Relaxed structures from a DFT study of an adlayer of iPr-amd on Co(0001)

They can include metastable forms and reference structures, such as a clean host or a free molecule. Learned potentials proposed many of the starting structures, and made any amorphous part.

A slab (C32Co100H68N8, net moment 165.3 μB), relaxed in rev-vdW-DF2 with the first 50 atoms held:
208
Lattice="12.3913 0 0 -6.1956 10.7311 0 0 0 25" pbc="T T F"
Co 0 1.431 6
Co 2.478 1.431 6
Co 4.956 1.431 6
Co 7.435 1.431 6
Co 9.913 1.431 6
Co -1.239 3.577 6
Co 1.239 3.577 6
Co 3.717 3.577 6
Co 6.196 3.577 6
Co 8.674 3.577 6
Co -2.478 5.723 6
Co 0 5.723 6
Co 2.478 5.723 6
Co 4.957 5.723 6
Co 7.435 5.723 6
Co -3.717 7.87 6
Co -1.239 7.87 6
Co 1.239 7.87 6
Co 3.717 7.87 6
Co 6.196 7.87 6
Co -4.957 10.016 6
Co -2.478 10.016 6
Co 0 10.016 6
Co 2.478 10.016 6
Co 4.957 10.016 6
Co 1.239 0.715 8.001
Co 3.717 0.715 8.001
Co 6.196 0.715 8.001
Co 8.674 0.715 8.001
Co 11.152 0.715 8.001
Co 0 2.862 8.001
Co 2.478 2.862 8.001
Co 4.957 2.862 8.001
Co 7.435 2.862 8.001
Co 9.913 2.862 8.001
Co -1.239 5.008 8.001
Co 1.239 5.008 8.001
Co 3.717 5.008 8.001
Co 6.196 5.008 8.001
Co 8.674 5.008 8.001
Co -2.478 7.154 8.001
Co 0 7.154 8.001
Co 2.478 7.154 8.001
Co 4.957 7.154 8.001
Co 7.435 7.154 8.001
Co -3.717 9.3 8.001
Co -1.239 9.3 8.001
Co 1.239 9.3 8.001
Co 3.717 9.3 8.001
Co 6.196 9.3 8.001
Co 7.421 1.437 10.01
Co 9.897 1.433 9.991
Co -0.006 1.474 10.018
Co 2.493 1.45 9.988
Co -1.216 3.567 10.04
Co 0.031 5.726 10.042
Co 4.962 5.713 10.008
Co -3.735 7.832 10.014
Co -1.251 7.892 10.049
Co 1.226 7.903 10.049
Co 3.711 7.879 9.997
Co 6.222 7.857 10.023
Co -4.965 10.025 9.963
Co -2.437 10.014 10.02
Co 4.946 10.01 9.997
Co 4.957 1.464 10.068
Co 1.222 3.602 10.1
Co 3.748 3.573 10.071
Co 6.169 3.56 10.078
Co 8.669 3.608 10.061
Co -2.487 5.703 10.052
Co 2.462 5.7 10.058
Co 7.462 5.705 10.094
Co -0.004 9.995 10.118
Co 2.441 9.998 10.054
Co 1.228 0.744 11.84
Co -3.725 9.241 11.827
Co 3.701 0.742 11.938
Co 8.657 0.739 11.901
Co 11.136 0.73 11.882
Co 2.522 2.875 11.949
Co 9.93 2.862 11.933
Co -1.194 4.988 11.921
Co -2.486 7.147 11.945
Co -0.005 7.167 11.944
Co 2.441 7.179 11.91
Co 4.931 7.167 11.869
Co 3.7 9.306 11.943
Co 6.206 9.338 11.894
Co 6.187 0.761 11.972
Co 7.442 2.866 11.965
Co 3.754 5.002 11.979
Co 6.196 4.964 11.971
Co 7.359 7.102 12.083
Co 0.041 2.841 12.195
Co 1.273 5.008 12.229
Co -1.282 9.323 12.177
Co 8.751 5.031 12.258
Co 1.201 9.344 12.27
Co 4.936 2.802 12.646
H -3.649 10.665 13.178
H 3.807 6.076 13.55
H -5.169 9.214 13.504
H 3.611 8.703 13.8
H 3.362 10.507 13.832
H 10.063 2.38 14.001
H -0.663 6.174 13.96
H -0.354 0.882 14.087
H 3.784 0.968 14.07
H 6.534 4.284 14.114
N 7.045 6.899 14.073
H 5.172 7.667 14.061
C 2.994 0.208 14.19
H 7.66 1.944 14.156
N 0.235 2.799 14.183
N 8.933 5.597 14.236
N -1.307 9.483 14.18
H 5.715 9.921 14.189
N 1.316 4.835 14.251
N 1.004 9.436 14.291
C 6.537 9.239 14.396
H 3.817 4.519 14.487
C 3.59 5.588 14.544
H 1.821 6.816 14.488
C 3.416 9.592 14.452
N 5.21 2.783 14.627
H -1.886 4.323 14.582
H -3.242 8.828 14.553
H 2.147 0.651 14.714
C 6.076 7.832 14.675
C -0.481 1.676 14.844
H 8.533 3.359 14.801
C 8.107 6.5 14.77
H -1.701 7.3 14.815
C -2.617 9.692 14.835
C 6.43 3.545 14.943
C 0.687 3.847 14.888
C 2.141 5.853 14.94
C -1.228 6.321 14.899
C -0.193 9.318 14.887
C 10.44 1.962 14.951
H 2.692 2.638 14.973
C 7.678 2.707 14.962
C -2.281 5.229 15.058
H 4.252 9.695 15.143
H 9.865 1.063 15.152
H 4.308 6.05 15.223
C 2.15 9.376 15.219
H -5.245 9.665 15.197
H 2.215 8.351 15.615
H -0.501 6.337 15.715
C 4.646 2.304 15.803
H 10.219 2.654 15.763
H 7.767 2.186 15.921
C 3.19 2.576 15.943
H 6.893 5.276 16.1
C -4.023 7.147 16.12
H -4.412 8.16 16.122
H 11.955 0.048 16.247
C -0.034 1.068 16.194
C 6.329 4.359 16.237
C 5.609 7.715 16.153
H 4.557 8.024 16.209
H 1.05 1.007 16.317
H -2.956 7.215 16.316
C -0.236 8.875 16.337
C -2.743 9.963 16.348
H 7.499 0.34 16.372
H 3.117 3.569 16.403
C 0.4 3.887 16.373
H 5.294 4.634 16.473
C -2.594 4.88 16.546
C 2.154 6.071 16.474
H -1.097 8.241 16.523
H -3.765 10.32 16.537
C 2.102 10.323 16.453
H 4.143 0.028 16.632
H 9.249 0.123 16.583
H 2.678 1.873 16.607
H -0.499 3.322 16.575
H 5.67 6.705 16.564
H 0.646 8.278 16.572
H 8.731 4.731 16.719
H 0.206 4.896 16.722
H 2.891 6.862 16.673
N 5.379 1.897 16.809
H 6.163 8.384 16.826
H -2.119 3.947 16.854
H 1.206 6.413 16.903
H 1.195 3.456 16.988
H 2.489 5.195 17.042
H 7.913 6.62 16.966
H -2.599 9.114 17.015
H -0.263 9.718 17.028
H -0.44 1.589 17.07
H 6.738 3.812 17.093
H -2.23 5.643 17.248
H 1.939 9.761 17.382
H 3.791 1.341 18.147
C 4.804 1.798 18.156
H 4.049 3.872 18.278
H -0.476 10.604 18.669
C 4.66 3.164 18.854
C 5.7 0.911 19.024
H 6.732 1.295 19.008
H 5.645 3.623 19.017
H 4.181 3.027 19.835
H 5.345 0.901 20.066
